Relaxed surfaces of Y3Fe2Si3 (Cmcm)

Miller indices refer to the conventional cell with roughly a = 4.1 Å, b = 10.6 Å, c = 13.7 Å. A slab's termination, or an adsorbate's site, needn't be the most stable one. Unless it was free, the lattice is the bulk crystal's, which may come from another functional.

A (010) slab (8 Fe, 12 Si and 12 Y atoms), relaxed in r2SCAN:
32
Lattice="4.1364 0 0 0 13.854 0 0 0 24.1382" pbc="T T F"
Y 0 1.529 7.75
Y 0 5.398 7.75
Si 2.068 7.482 8.093
Si 2.068 13.299 8.093
Y 2.068 10.39 8.205
Si 2.068 3.463 8.61
Fe 0 8.072 9.13
Fe 0 12.709 9.13
Fe 2.068 1.135 9.789
Fe 2.068 5.792 9.789
Si 0 10.39 10.211
Y 0 3.463 10.666
Si 0 0.557 10.825
Si 0 6.37 10.825
Y 2.068 8.506 11.21
Y 2.068 12.275 11.21
Y 2.068 1.578 12.928
Y 2.068 5.349 12.928
Si 0 7.485 13.313
Si 0 13.296 13.313
Y 0 10.39 13.473
Si 0 3.463 13.926
Fe 2.068 8.062 14.349
Fe 2.068 12.719 14.349
Fe 0 1.145 15.009
Fe 0 5.782 15.009
Si 2.068 10.39 15.529
Y 2.068 3.463 15.932
Si 2.068 0.556 16.045
Si 2.068 6.371 16.045
Y 0 8.456 16.389
Y 0 12.325 16.389

A (041) slab (16 Fe, 24 Si and 24 Y atoms, net moment 2.7 μB), relaxed in r2SCAN with the first 32 atoms held:
64
Lattice="4.1364 0 0 2.0682 28.2049 0 0 0 27.8719" pbc="T T F"
Si 4.136 5.712 11.545
Si 4.136 1.678 11.734
Si 2.068 16.857 11.671
Si 2.068 12.824 11.86
Fe 4.136 8.226 12.276
Y 2.068 27.037 12.445
Y 4.136 14.859 12.454
Fe 2.068 1.283 12.846
Y 4.136 21.983 12.834
Si 2.068 24.129 12.828
Fe 4.136 3.643 13.148
Si 2.068 9.002 13.166
Y 4.136 11.148 13.16
Y 2.068 6.094 13.549
Y 4.136 18.272 13.54
Fe 4.136 24.905 13.718
Si 2.068 20.307 14.134
Si 2.068 3.248 14.261
Si 2.068 16.273 14.323
Si 4.136 27.419 14.45
Fe 2.068 22.821 14.865
Y 4.136 1.249 15.043
Y 2.068 13.427 15.034
Y 4.136 8.373 15.423
Si 2.068 10.519 15.418
Fe 4.136 15.878 15.435
Fe 2.068 18.238 15.737
Y 2.068 25.743 15.749
Si 4.136 23.597 15.755
Y 4.136 4.662 16.129
Y 4.136 20.689 16.138
Fe 4.136 11.295 16.307
Y 2.068 20.986 7.735
Si 4.136 23.13 7.786
Y 2.068 17.21 8.464
Fe 2.068 23.563 8.653
Si 4.136 19.26 8.968
Si 4.136 15.25 9.203
Fe 4.136 21.745 9.761
Y 4.136 12.432 9.873
Y 2.068 7.456 10.335
Si 4.136 9.56 10.288
Fe 2.068 14.874 10.336
Y 4.136 24.639 10.484
Fe 4.136 17.222 10.553
Si 2.068 22.498 10.675
Y 2.068 3.655 11.034
Y 2.068 19.649 10.973
Fe 2.068 10.344 11.19
Si 2.068 6.711 16.751
Si 4.136 17.838 16.841
Si 2.068 2.661 16.892
Si 4.136 13.805 17.044
Fe 2.068 9.187 17.401
Y 2.068 15.86 17.543
Y 4.136 28.054 17.79
Fe 4.136 2.373 17.992
Fe 2.068 4.653 18.228
Si 4.136 9.977 18.301
Y 2.068 12.071 18.252
Y 4.136 7.122 18.718
Si 4.136 4.313 19.357
Si 4.136 0.631 19.589
Y 2.068 2.43 20.281
